Relaxed surfaces of WMnMg2O6 (P-1)

Miller indices refer to the conventional cell with roughly a = 6.1 Å, b = 6.1 Å, c = 6.1 Å, alpha = 91.2°, beta = 91.2°, gamma = 91.2°. A slab's termination, or an adsorbate's site, needn't be the most stable one. Unless it was free, the lattice is the bulk crystal's, which may come from another functional.

A (011) slab with H added as an adsorbate (1 H, 8 Mg, 4 Mn, 24 O and 4 W atoms, net moment 1 μB), relaxed in r2SCAN+U with the first 13 atoms held:
41
Lattice="6.133 0 0 0.1168 8.6672 0 0 0 22.366" pbc="T T F"
O 3.307 3.18 6.264
O 6.04 7.573 6.27
O 2.502 5.852 6.433
Mn 4.335 6.585 6.426
Mg 5.258 3.4 6.777
O 5.259 1.516 6.991
Mg 3.248 1.379 7.335
O 0.856 3.885 7.486
W 2.611 4.395 7.526
O 4.608 4.975 7.726
O 4.027 8.108 7.843
W 5.984 8.601 7.755
O 1.511 0.542 7.867
O 3.02 2.778 8.798
Mg 2.398 7.447 8.828
O 0.342 7.18 8.964
Mg 6.053 5.22 9.142
O 2.343 5.388 9.149
O 5.515 0.857 9.528
Mn 1.102 2.159 9.541
Mn 4.25 2.284 10.378
O 5.985 3.592 10.359
O 3.158 7.647 10.655
Mg 5.417 7.898 10.729
O 5.097 5.902 10.882
Mg 3.032 5.609 10.985
O 1.903 1.653 11.375
O 4.434 0.825 12.03
O 3.817 3.908 12.017
O 1.429 5.064 12.091
O 0.764 8.098 12.14
W 2.666 0.042 12.23
W 5.588 4.556 12.168
Mg 0.083 1.186 12.718
Mg 2.087 3.187 12.669
O 0.062 3.055 13.059
Mn 1.099 6.611 13.486
O 5.483 5.656 13.592
O 2.893 7.499 13.572
O 2.057 1.471 13.819
H 2.351 1.21 14.694

A (011) slab with H added as an adsorbate (1 H, 8 Mg, 4 Mn, 24 O and 4 W atoms, net moment 1 μB), relaxed in r2SCAN+U with the first 13 atoms held:
41
Lattice="6.133 0 0 0.1168 8.6672 0 0 0 22.366" pbc="T T F"
O 3.307 3.18 6.264
O 6.04 7.573 6.27
O 2.502 5.852 6.433
Mn 4.335 6.585 6.426
Mg 5.258 3.4 6.777
O 5.259 1.516 6.991
Mg 3.248 1.379 7.335
O 0.856 3.885 7.486
W 2.611 4.395 7.526
O 4.608 4.975 7.726
O 4.027 8.108 7.843
W 5.984 8.601 7.755
O 1.511 0.542 7.867
O 3.01 2.789 8.731
O 0.367 7.129 8.931
Mg 2.438 7.419 8.861
Mg 6.089 5.146 9.096
O 2.382 5.372 9.184
O 5.508 0.756 9.608
Mn 1.151 2.047 9.587
O 5.942 3.469 10.222
Mn 4.206 2.217 10.259
Mg 5.505 7.7 10.645
O 3.308 7.657 10.667
O 5.14 5.756 10.898
O 2.432 1.531 11.092
Mg 3.067 5.582 11.123
O 3.827 3.756 12.026
O 1.406 4.765 11.977
O 0.84 8.002 12.02
W 5.606 4.306 12.079
W 2.759 8.507 12.316
Mg 2.1 2.875 12.512
O 0.057 2.673 12.773
Mg 0.102 0.832 13.164
O 2.937 6.796 13.186
O 4.643 8.627 13.15
Mn 1.114 6.278 13.409
O 2.036 1.063 13.602
O 5.558 5.322 13.591
H 4.602 7.757 13.59

A (011) slab with H added as an adsorbate (1 H, 8 Mg, 4 Mn, 24 O and 4 W atoms, net moment 1 μB), relaxed in r2SCAN+U with the first 13 atoms held:
41
Lattice="6.133 0 0 0.1168 8.6672 0 0 0 22.366" pbc="T T F"
O 3.307 3.18 6.264
O 6.04 7.573 6.27
O 2.502 5.852 6.433
Mn 4.335 6.585 6.426
Mg 5.258 3.4 6.777
O 5.259 1.516 6.991
Mg 3.248 1.379 7.335
O 0.856 3.885 7.486
W 2.611 4.395 7.526
O 4.608 4.975 7.726
O 4.027 8.108 7.843
W 5.984 8.601 7.755
O 1.511 0.542 7.867
O 3.045 2.804 8.752
Mg 2.402 7.437 8.835
O 0.347 7.173 8.968
Mg 6.042 5.225 9.123
O 2.352 5.384 9.156
Mn 1.118 2.155 9.512
O 5.541 0.823 9.562
O 5.968 3.586 10.328
Mn 4.234 2.21 10.372
O 2.98 7.628 10.727
Mg 5.58 7.881 10.806
O 5.092 5.903 10.912
Mg 3.028 5.606 11.008
O 2.274 1.671 11.111
O 4.524 0.655 12.132
O 3.831 3.874 12.06
W 5.6 4.465 12.12
O 1.427 4.95 12.058
W 2.677 0.086 12.258
O 0.825 8.007 12.309
Mg 2.085 3.032 12.564
O 0.085 2.925 12.967
Mg 0.031 1.008 13.074
Mn 1.169 6.423 13.52
O 3.08 7.09 13.504
O 2.033 1.198 13.619
O 5.488 5.578 13.587
H 3.93 6.672 13.738

A (011) slab with H added as an adsorbate (1 H, 8 Mg, 4 Mn, 24 O and 4 W atoms, net moment 1 μB), relaxed in r2SCAN+U with the first 13 atoms held:
41
Lattice="6.133 0 0 0.1168 8.6672 0 0 0 22.366" pbc="T T F"
O 3.307 3.18 6.264
O 6.04 7.573 6.27
O 2.502 5.852 6.433
Mn 4.335 6.585 6.426
Mg 5.258 3.4 6.777
O 5.259 1.516 6.991
Mg 3.248 1.379 7.335
O 0.856 3.885 7.486
W 2.611 4.395 7.526
O 4.608 4.975 7.726
O 4.027 8.108 7.843
W 5.984 8.601 7.755
O 1.511 0.542 7.867
O 3.015 2.791 8.741
Mg 2.426 7.437 8.874
O 0.37 7.171 8.959
Mg 6.104 5.203 9.084
O 2.364 5.381 9.164
O 5.506 0.8 9.593
Mn 1.155 2.06 9.554
O 6.023 3.531 10.229
Mn 4.215 2.256 10.316
O 3.132 7.601 10.731
Mg 5.592 7.831 10.774
O 5.194 5.875 10.939
Mg 3.128 5.507 11.013
O 2.308 1.502 11.142
O 3.877 3.726 11.871
W 5.738 4.373 12.018
O 1.55 4.94 12.119
O 0.916 8.036 12.192
W 2.908 8.609 12.349
O 4.55 0.466 12.368
Mg 2.202 2.974 12.567
O 0.16 2.889 12.983
Mg 0.154 0.983 13.091
Mn 1.183 6.417 13.46
O 3.066 7.142 13.47
O 2.117 1.156 13.622
O 5.484 5.594 13.707
H 4.652 6.098 13.776

A (011) slab (8 Mg, 4 Mn, 24 O and 4 W atoms), relaxed in r2SCAN+U with the first 13 atoms held:
40
Lattice="6.133 0 0 0.1168 8.6672 0 0 0 22.366" pbc="T T F"
O 3.307 3.18 6.264
O 6.04 7.573 6.27
O 2.502 5.852 6.433
Mn 4.335 6.585 6.426
Mg 5.258 3.4 6.777
O 5.259 1.516 6.991
Mg 3.248 1.379 7.335
O 0.856 3.885 7.486
W 2.611 4.395 7.526
O 4.608 4.975 7.726
O 4.027 8.108 7.843
W 5.984 8.601 7.755
O 1.511 0.542 7.867
O 3.033 2.798 8.747
Mg 2.416 7.439 8.856
O 0.359 7.162 8.955
Mg 6.083 5.189 9.111
O 2.366 5.383 9.16
O 5.514 0.795 9.594
Mn 1.153 2.08 9.564
Mn 4.24 2.249 10.304
O 6.011 3.533 10.274
O 3.142 7.61 10.705
Mg 5.56 7.805 10.755
O 5.15 5.833 10.912
Mg 3.094 5.555 11.007
O 2.361 1.531 11.117
O 3.881 3.79 12.001
O 1.482 4.889 12.023
W 5.659 4.394 12.113
O 0.905 8.018 12.142
W 2.899 8.597 12.34
O 4.538 0.444 12.375
Mg 2.144 2.948 12.53
O 0.131 2.811 12.875
Mg 0.135 0.927 13.086
Mn 1.179 6.405 13.444
O 3.01 7.142 13.432
O 2.087 1.147 13.6
O 5.604 5.423 13.599
